Relaxed structures: I41md NbAs(001) on Cmc21 MoP2(010)

4 cells of NbAs(001) on 3 of MoP2(010), with [1-10] along [001]; the film is strained by +2.2% and −3.1% in the plane and +0.7% along its normal. The learned potential PET-MAD placed the film on the substrate, for up to three pairs of terminations. DFT then relaxed up to 6 Å on each side of the interface, with the rest of the substrate held and the rest of the film rigid, and the same atoms of each slab alone.

The interface (16 As, 18 Mo, 16 Nb and 36 P atoms), relaxed in r2SCAN+rVV10:
86
Lattice="0 4.9901 0 -9.467 0 0 0 0 40.32" pbc="T T F"
P -7.896 3.589 6.605
P -4.74 3.589 6.605
P -1.584 3.589 6.605
P -7.892 1.905 8.007
P -4.737 1.905 8.007
P -1.581 1.905 8.007
Mo -6.314 4.972 7.958
Mo -3.158 4.972 7.958
Mo -0.003 4.972 7.958
P -7.893 4.399 9.69
P -4.737 4.399 9.69
P -1.581 4.399 9.69
Mo -6.316 2.489 9.921
Mo -3.16 2.489 9.921
Mo -0.005 2.489 9.921
P -7.896 1.008 11.127
P -4.74 1.008 11.127
P -1.584 1.008 11.127
P -6.311 3.476 12.219
P -3.156 3.476 12.219
P 0 3.476 12.219
Mo -7.889 0 13.417
Mo -4.734 0 13.417
Mo -1.578 0 13.417
P -6.311 1.903 13.688
P -3.156 1.903 13.688
P 0 1.903 13.688
P -6.311 4.398 15.236
P -3.156 4.398 15.236
P 0 4.398 15.236
Mo -7.889 2.495 15.507
Mo -4.734 2.495 15.507
Mo -1.578 2.495 15.507
P -6.311 0.981 16.705
P -3.156 0.981 16.705
P 0 0.981 16.705
P -7.891 3.487 17.823
P -4.755 3.513 17.781
P -1.56 3.513 17.784
Mo -9.454 0.002 19.037
Mo -6.328 0.004 19.031
Mo -3.158 0.005 18.992
P -4.779 1.897 19.195
P -1.545 1.894 19.196
P -7.888 1.928 19.309
P -4.773 4.336 20.799
P -1.536 4.337 20.81
Mo -3.161 2.52 20.871
P -7.897 4.357 21.014
Mo -6.297 2.485 21.067
Mo -0.026 2.478 21.07
P -4.446 0.965 22.126
P -1.906 0.952 22.149
P -7.914 1.323 22.548
Nb -7.918 4.155 23.752
Nb -3.179 4.364 23.925
Nb -5.662 1.796 24.03
Nb -0.728 1.803 24.065
As -3.196 1.885 24.933
As -5.584 4.249 24.906
As -0.799 4.275 24.922
As -7.901 1.728 25.154
Nb -4.389 0.563 26.872
Nb -1.995 3.041 26.91
Nb -9.131 0.514 26.983
Nb -6.729 3.069 26.979
As -2.045 0.541 27.911
As -6.729 0.558 27.934
As -9.114 3.031 27.941
As -4.358 3.056 27.912
Nb -7.926 1.797 29.89
Nb -3.193 1.797 29.89
Nb -5.56 4.292 29.89
Nb -0.826 4.292 29.89
As -5.559 1.798 30.878
As -0.826 1.798 30.878
As -7.926 4.293 30.878
As -3.193 4.293 30.878
Nb -6.745 0.558 32.87
Nb -2.012 0.558 32.87
Nb -9.112 3.053 32.87
Nb -4.378 3.053 32.87
As -9.114 0.556 33.821
As -4.38 0.556 33.821
As -6.747 3.052 33.821
As -2.014 3.052 33.821

The strained slab of I41md NbAs(001) alone (16 As and 16 Nb atoms), relaxed in r2SCAN+rVV10:
32
Lattice="0 4.9901 0 -9.467 0 0 0 0 23.04" pbc="T T F"
Nb -5.592 1.701 6.616
Nb -0.859 1.7 6.616
Nb -7.918 4.393 6.616
Nb -3.184 4.393 6.616
As -7.958 1.871 7.44
As -3.225 1.871 7.44
As -5.552 4.223 7.439
As -0.818 4.222 7.44
Nb -9.122 0.551 9.411
Nb -4.388 0.552 9.411
Nb -6.755 3.047 9.422
Nb -2.022 3.047 9.422
As -6.755 0.552 10.4
As -2.022 0.552 10.4
As -9.122 3.047 10.409
As -4.388 3.047 10.409
Nb -7.938 1.799 12.361
Nb -3.204 1.799 12.361
Nb -5.571 4.295 12.361
Nb -0.838 4.295 12.361
As -5.571 1.8 13.35
As -0.838 1.8 13.35
As -7.938 4.295 13.35
As -3.204 4.295 13.35
Nb -6.757 0.56 15.341
Nb -2.023 0.56 15.341
Nb -9.123 3.055 15.341
Nb -4.39 3.055 15.341
As -9.126 0.559 16.293
As -4.392 0.559 16.293
As -6.759 3.054 16.293
As -2.025 3.054 16.293
